Relaxed structures: P-3m1 Ta2C(0001) on P-6m2 MoP(0001)

1 cell of Ta2C(0001) on 1 of MoP(0001), with [2-1-10] along [11-20]; the film is strained by +4.1% and +4.1% in the plane and −2.4% along its normal. The learned potential PET-MAD placed the film on the substrate, for up to three pairs of terminations. DFT then relaxed up to 6 Å on each side of the interface, with the rest of the substrate held and the rest of the film rigid, and the same atoms of each slab alone.

The interface (3 C, 4 Mo, 4 P and 6 Ta atoms), relaxed in r2SCAN+rVV10:
17
Lattice="3.2292 0 0 -1.6146 2.7966 0 0 0 38.4" pbc="T T F"
P 0.001 1.862 6.546
Mo 1.614 2.793 8.137
P 0 1.864 9.725
Mo 0 0 11.32
P 0.001 1.865 12.921
Mo 0.002 0 14.484
P 0.003 1.864 16.137
Mo -1.609 2.795 17.655
Ta 0.012 1.887 19.927
C 1.625 0.95 21.136
Ta 0.008 0.019 22.354
Ta 0.021 1.879 24.759
C 1.635 0.946 25.959
Ta 0.021 0.014 27.16
Ta 0.019 1.883 29.581
C 1.633 0.95 30.747
Ta 0.018 0.014 31.922

The strained slab of P-3m1 Ta2C(0001) alone (3 C and 6 Ta atoms), relaxed in r2SCAN+rVV10:
9
Lattice="3.2292 0 0 -1.6146 2.7966 0 0 0 25.6" pbc="T T F"
Ta 0.026 1.891 6.798
C 1.635 0.962 7.952
Ta 0.014 0.034 9.163
Ta 0.036 1.886 11.6
C 1.651 0.953 12.8
Ta 0.037 0.021 14.001
Ta 0.035 1.89 16.422
C 1.649 0.957 17.588
Ta 0.033 0.021 18.763

The interface (3 C, 4 Mo, 4 P and 6 Ta atoms), relaxed in r2SCAN+rVV10:
17
Lattice="3.2292 0 0 -1.6146 2.7966 0 0 0 38.4" pbc="T T F"
Mo 0.002 0.001 6.835
P 0.001 1.867 8.263
Mo 0 0 9.93
P 0 1.864 11.508
Mo 3.226 0.002 13.116
P 0.001 1.863 14.702
Mo 3.228 0 16.297
P 0.007 1.86 17.864
Ta -1.608 2.792 19.601
C 1.618 0.929 20.817
Ta 0.007 1.859 21.971
Ta 3.228 0 24.393
C 1.613 0.932 25.593
Ta -0.002 1.863 26.794
Ta 0.001 0.003 29.215
C 1.615 0.936 30.381
Ta -0.003 1.867 31.556
